Relaxed surfaces of SrZrO3 (Cmcm)

Miller indices refer to the conventional cell with roughly a = 8.2 Å, b = 8.3 Å, c = 8.3 Å. A slab's termination, or an adsorbate's site, needn't be the most stable one. Unless it was free, the lattice is the bulk crystal's, which may come from another functional.

A (112) slab (48 O, 16 Sr and 16 Zr atoms), relaxed in r2SCAN+rVV10 with the first 29 atoms held:
80
Lattice="5.7969 0 0 0.1359 14.2114 0 0 0 28.8108" pbc="T T F"
O 4.103 0.798 12.418
O 1.192 1.394 12.447
O 1.26 8.499 12.447
O 4.171 8.33 13.019
O 2.724 10.915 13.254
Zr 5.763 0.013 13.426
Sr 0.039 3.597 13.404
Zr 5.831 7.119 13.426
Sr 5.826 10.64 13.448
O 3.141 3.323 13.599
O 1.694 5.907 13.834
O 4.605 5.738 14.405
O 4.673 12.844 14.405
O 1.762 13.439 14.435
O 5.468 1.402 14.96
Sr 2.934 1.258 15.063
Zr 2.898 4.754 15.103
Sr 2.863 8.251 15.143
Zr 2.966 11.86 15.103
O 0.329 8.106 15.245
O 1.192 3.771 15.8
O 4.171 10.281 15.771
O 1.26 10.877 15.8
O 4.103 3.602 16.372
O 2.656 6.186 16.607
Zr 5.763 2.39 16.779
Sr 5.758 5.912 16.801
Zr 5.831 9.496 16.779
Sr 5.903 13.08 16.757
O 3.212 1.178 7.18
O 2.84 8.303 7.28
Sr 2.994 10.427 8.232
Sr 2.787 3.237 8.266
Zr 3.059 14.141 8.541
Zr 2.87 6.961 8.585
O 5.355 10.411 8.638
O 0.408 3.212 8.719
O 1.654 12.728 8.733
O 4.042 5.342 8.888
O 1.089 6.331 9.15
O 4.615 13.333 9.485
O 2.54 1.294 9.945
Zr 5.788 4.692 9.922
Zr 0.159 11.766 9.903
Sr 5.768 1.252 10.237
O 3.316 8.063 10.197
Sr 5.851 8.437 10.189
O 1.76 10.507 10.452
O 4.555 3.364 11.044
O 1.656 3.954 11.116
O 4.626 10.656 11.235
O 5.485 6.098 11.632
Zr 2.872 2.42 11.767
Sr 3.008 5.939 11.787
Zr 2.987 9.521 11.778
O 0.492 12.913 11.81
Sr 3.022 12.939 11.803
O 3.198 12.828 16.976
O 1.632 1.229 17.218
O 4.664 8.025 17.648
O 1.665 8.739 17.8
O 4.596 1.05 17.876
Sr 2.802 3.491 18.396
O 5.498 10.88 18.38
Sr 2.93 10.731 18.533
Zr 2.857 0.089 18.615
O 0.288 3.578 18.554
Zr 2.938 7.27 18.619
O 3.983 5.524 19.248
O 1.157 13.356 19.176
O 1.182 6.375 19.519
O 2.553 1.579 19.857
O 3.414 8.607 19.949
O 3.928 12.887 19.871
Zr 5.693 4.89 20.018
Zr 5.729 12.042 19.997
Sr 5.855 8.613 20.052
Sr 0.139 1.529 20.191
O 0.616 10.663 21.074
O 5.686 3.579 21.35

A (114) slab (72 O, 24 Sr and 24 Zr atoms), relaxed in r2SCAN+rVV10 with the first 43 atoms held:
120
Lattice="5.7969 0 0 0.2719 24.6 0 0 0 27.0212" pbc="T T F"
O 4.605 2.51 11.574
O 4.741 14.81 11.574
O 1.694 3.075 11.764
O 2.86 20.104 11.877
Zr 2.898 1.373 11.977
Sr 0.107 7.559 11.964
Zr 3.034 13.673 11.977
Sr 5.962 19.787 11.989
O 3.209 7.242 12.076
O 4.375 24.272 12.189
O 1.192 0.237 12.379
O 1.328 12.537 12.379
Sr 3.002 4.857 12.922
O 5.536 5.024 12.863
Zr 5.899 10.942 12.945
O 4.239 12.218 12.883
Zr 6.035 23.242 12.945
O 1.762 9.665 13.007
O 0.465 16.86 13.027
Sr 2.999 17.027 12.968
O 4.673 9.346 13.511
O 4.809 21.646 13.511
O 1.898 22.211 13.701
O 2.792 14.641 13.814
Sr 0.039 2.096 13.901
Zr 2.966 8.21 13.913
Sr 5.894 14.324 13.926
Zr 3.102 20.51 13.913
O 3.141 1.779 14.013
O 4.307 18.809 14.126
O 1.26 7.074 14.316
O 1.396 19.374 14.316
O 4.171 6.755 14.82
O 5.74 24.16 14.8
O 1.694 4.202 14.944
Zr 5.831 5.478 14.882
Sr 2.931 11.563 14.905
Zr 5.967 17.778 14.882
Sr 3.206 23.993 14.859
O 0.397 11.396 14.964
O 4.605 3.883 15.447
O 4.741 16.183 15.447
O 1.83 16.748 15.638
O 3.327 1.517 7.357
O 2.987 13.802 7.52
O 4.517 10.686 8.071
O 2.522 5.864 8.156
Sr 0.099 5.811 8.343
Zr 3.084 12.075 8.256
O 3.417 18.091 8.26
Zr 3.121 24.544 8.258
Sr 5.863 18.346 8.367
O 1.38 23.526 8.387
Sr 2.858 3.4 8.896
O 1.371 11.275 8.867
Sr 3.182 15.751 8.903
O 5.698 15.925 9.035
O 1.613 20.448 8.983
O 0.352 3.372 9.124
O 4.528 23.383 9.064
Zr 5.873 9.618 9.154
Zr 0.291 21.947 9.169
O 4.744 7.903 9.393
O 4.669 20.501 9.6
O 1.73 8.525 9.708
O 2.528 0.951 9.942
Zr 2.947 6.779 9.853
Zr 3.053 19.15 9.884
Sr 0.198 13.237 10.037
Sr 5.787 0.83 10.055
O 3.51 12.648 10.136
O 4.179 5.147 10.281
O 1.419 18.004 10.488
O 1.219 5.796 10.578
O 4.399 17.81 10.906
Zr 0.056 4.106 10.999
Sr 2.997 10.221 11.019
O 5.498 10.297 10.962
O 1.836 15.043 10.997
Zr 5.953 16.416 10.971
O 0.631 22.304 11.069
Sr 3.179 22.423 11.082
Sr 0.264 21.33 15.72
Zr 2.874 2.715 15.848
Sr 5.797 8.904 15.76
O 2.594 9.168 15.785
Zr 3.055 15.055 15.878
O 3.445 21.08 15.907
O 1.216 1.503 16.114
O 4.251 13.328 16.118
O 1.406 13.82 16.304
O 4.026 1.157 16.654
O 5.434 18.722 16.731
Sr 2.956 5.893 16.861
O 0.477 5.983 16.891
Zr 5.753 0.046 16.983
Zr 5.916 12.277 16.995
O 4.596 10.673 17.336
Sr 2.961 18.174 17.277
O 2.031 23.443 17.278
O 4.875 22.939 17.437
O 2.625 3.464 17.736
Zr 2.945 9.51 17.689
O 1.844 11.225 17.696
Zr 3.227 21.794 17.702
O 4.33 7.892 17.797
O 3.31 15.586 17.831
Sr 5.934 15.678 17.766
Sr 5.812 3.425 17.869
O 1.496 20.579 17.851
O 1.68 8.133 18.548
Sr 3.149 13.233 18.508
Zr 5.906 19.387 18.531
Sr 2.653 1.019 18.59
Zr 5.853 6.914 18.599
O 5.579 13.356 18.614
O 0.232 1.065 18.672
O 4.101 20.257 18.822
O 0.906 17.71 19.001
O 5.425 5.291 19.441

A (011) slab (48 O, 16 Sr and 16 Zr atoms), relaxed in r2SCAN+rVV10 with the first 32 atoms held:
80
Lattice="8.1499 0 0 0 11.6432 0 0 0 27.0431" pbc="T T F"
O 0 7.23 11.579
O 0 0.955 12.032
Sr 0 4.391 12.028
Sr 4.075 4.422 11.997
Zr 2.037 1.442 12.066
Zr 6.112 1.442 12.066
O 4.075 1.929 12.101
Zr 2.037 7.263 12.066
Zr 6.112 7.263 12.066
Sr 0 10.104 12.135
Sr 4.075 10.136 12.104
O 4.075 7.296 12.553
O 1.655 2.866 13.548
O 6.495 2.866 13.548
O 1.695 5.803 13.522
O 6.455 5.803 13.522
O 1.655 8.74 13.496
O 6.495 8.74 13.496
O 2.38 11.625 13.522
O 5.77 11.625 13.522
O 4.075 4.31 14.49
Sr 0 1.502 14.908
Sr 4.075 1.471 14.939
O 4.075 9.678 14.942
Zr 2.037 4.343 14.977
Zr 6.112 4.343 14.977
Sr 0 7.216 15.015
Sr 4.075 7.184 15.046
Zr 2.037 10.165 14.977
Zr 6.112 10.165 14.977
O 0 10.652 15.012
O 0 4.376 15.464
O 1.862 8.886 7.711
O 2.232 5.959 7.965
O 1.881 0.52 8.148
O 6.247 8.266 8.249
Sr 3.813 7.725 8.337
Sr 0.351 7.453 8.826
O 4.181 10.34 8.824
O 4.158 3.82 8.874
O 8.048 4.46 8.852
Zr 2.037 10.359 8.949
Zr 2.086 4.473 9.109
Sr 3.854 1.29 9.301
Zr 6.076 4.41 9.296
Zr 6.119 9.933 9.254
Sr 0.042 1.272 9.416
O 8.122 10.365 9.509
O 5.93 0.34 10.321
O 1.771 2.727 10.425
O 5.706 5.85 10.519
O 2.328 8.586 10.528
O 6.386 3.101 10.681
O 2.206 5.498 10.791
O 2.412 11.525 10.809
O 5.903 9.027 10.974
O 2.247 2.579 16.069
O 5.737 0.082 16.234
O 5.944 6.108 16.252
O 1.763 8.505 16.362
O 5.822 3.021 16.515
O 2.444 5.756 16.524
O 6.379 8.88 16.618
O 2.22 11.267 16.723
O 0.028 1.241 17.534
Sr 8.108 10.334 17.627
Zr 2.074 7.196 17.747
Sr 4.296 10.317 17.742
Zr 2.031 1.674 17.789
Zr 6.064 7.133 17.934
Zr 6.113 1.247 18.094
O 3.969 1.267 18.219
Sr 7.798 4.153 18.217
O 0.102 7.147 18.191
O 3.992 7.786 18.169
Sr 4.336 3.882 18.706
O 1.903 3.34 18.794
O 6.269 11.086 18.895
O 5.918 5.648 19.078
O 6.288 2.72 19.332
